Relaxed crystal structures

Ca4GdO(BO3)3 (Cm), relaxed in PBE:
{"group": "Cm", "cell": {"a": 8.143, "b": 16.157, "c": 3.579, "beta": 101.29}, "sites": [["Ca", "4b", 0, 0.1129, 0], ["Ca", "4b", 0.122, 0.3183, 0.3318], ["Gd", "2a", 0.3592, 0, 0.6756], ["B", "2a", 0.7338, 0, 0.3743], ["B", "4b", 0.3071, 0.195, 0.7533], ["O", "2a", 0.1866, 0, 0.095], ["O", "2a", 0.5595, 0, 0.2816], ["O", "4b", 0.1501, 0.1723, 0.5558], ["O", "4b", 0.3195, 0.4255, 0.4205], ["O", "4b", 0.3249, 0.27, 0.9431], ["O", "4b", 0.4448, 0.1433, 0.7559]]}

CaGd3SbO4 (Cm), relaxed in PBE:
{"group": "Cm", "cell": {"a": 13.386, "b": 3.901, "c": 9.387, "beta": 135.08}, "sites": [["Ca", "2a", 0.276, 0, 0.193], ["Gd", "2a", 0.1036, 0, 0.3741], ["Gd", "2a", 0.75, 0, 0.8604], ["Gd", "2a", 0.9171, 0, 0.6679], ["Sb", "2a", 0.5092, 0, 0.0188], ["O", "2a", 0.1446, 0, 0.8205], ["O", "2a", 0.3351, 0, 0.492], ["O", "2a", 0.8747, 0, 0.1997], ["O", "2a", 0.6864, 0, 0.5567]]}

CaEuGd2O5 (Cmcm), relaxed in PBE:
{"group": "Cmcm", "cell": {"a": 3.39, "b": 11.368, "c": 14.273}, "sites": [["Ca", "4a", 0, 0, 0], ["Gd", "8f", 0, 0.2648, 0.1127], ["Eu", "4c", 0, 0.5142, 0.25], ["O", "4c", 0, 0.166, 0.25], ["O", "8f", 0, 0.3556, 0.5455], ["O", "8f", 0, 0.1007, 0.6424]]}

CaGd2BeO5 (I4/mcm), relaxed in PBE:
{"group": "I4/mcm", "cell": {"a": 6.49, "c": 10.232}, "sites": [["Ca", "4a", 0, 0, 0.25], ["Gd", "8h", 0.174, 0.674, 0], ["Be", "4b", 0, 0.5, 0.25], ["O", "4c", 0, 0, 0], ["O", "16l", 0.3618, 0.8618, 0.1457]]}

CaGdAlO4 (Cmc21), relaxed in PBE:
{"group": "Cmc2_1", "cell": {"a": 5.218, "b": 11.93, "c": 5.274}, "sites": [["Al", "4a", 0, 0.2461, 0.25], ["Gd", "4a", 0, 0.61, 0.2383], ["Ca", "4a", 0, 0.8956, 0.2588], ["O", "8b", 0.2495, 0.2604, 0.0009], ["O", "4a", 0, 0.4216, 0.2928], ["O", "4a", 0, 0.0847, 0.2193]]}

CaGdAlO4 (C2/m), relaxed in PBE:
{"group": "C2/m", "cell": {"a": 12.504, "b": 3.7, "c": 7.43, "beta": 107.47}, "sites": [["Al", "2a", 0, 0, 0], ["Al", "2c", 0, 0, 0.5], ["Gd", "4i", 0.3585, 0, 0.1801], ["Ca", "4i", 0.3576, 0, 0.6778], ["O", "2b", 0, 0.5, 0], ["O", "2d", 0, 0.5, 0.5], ["O", "4i", -0.0088, 0, 0.7462], ["O", "4i", 0.1683, 0, 0.0616], ["O", "4i", 0.1675, 0, 0.6095]]}

BaCaGd2O5 (Cmcm), relaxed in PBE:
{"group": "Cmcm", "cell": {"a": 3.465, "b": 11.581, "c": 14.564}, "sites": [["Ca", "4a", 0, 0, 0], ["Gd", "8f", 0, 0.2667, 0.1097], ["Ba", "4c", 0, 0.5189, 0.25], ["O", "4c", 0, 0.1863, 0.25], ["O", "8f", 0, 0.3557, 0.5478], ["O", "8f", 0, 0.1057, 0.6336]]}

Na2CaGd2O5 (Cmcm), relaxed in PBE:
{"group": "Cmcm", "cell": {"a": 4.717, "b": 25.945, "c": 4.707}, "sites": [["Gd", "4c", 0, 0.0502, 0.25], ["Gd", "4c", 0, 0.6502, 0.25], ["Ca", "4c", 0, 0.2526, 0.25], ["Na", "4c", 0, 0.4475, 0.25], ["Na", "4c", 0, 0.8491, 0.25], ["O", "4c", 0, 0.1425, 0.25], ["O", "4c", 0, 0.3416, 0.25], ["O", "4c", 0, 0.5611, 0.25], ["O", "4c", 0, 0.7401, 0.25], ["O", "4c", 0, 0.9614, 0.25]]}

SrCaGd2O5 (Cmcm), relaxed in PBE:
{"group": "Cmcm", "cell": {"a": 3.408, "b": 11.412, "c": 14.348}, "sites": [["Ca", "4a", 0, 0, 0], ["Gd", "8f", 0, 0.2655, 0.1123], ["Sr", "4c", 0, 0.517, 0.25], ["O", "4c", 0, 0.1723, 0.25], ["O", "8f", 0, 0.3555, 0.5462], ["O", "8f", 0, 0.1028, 0.6397]]}
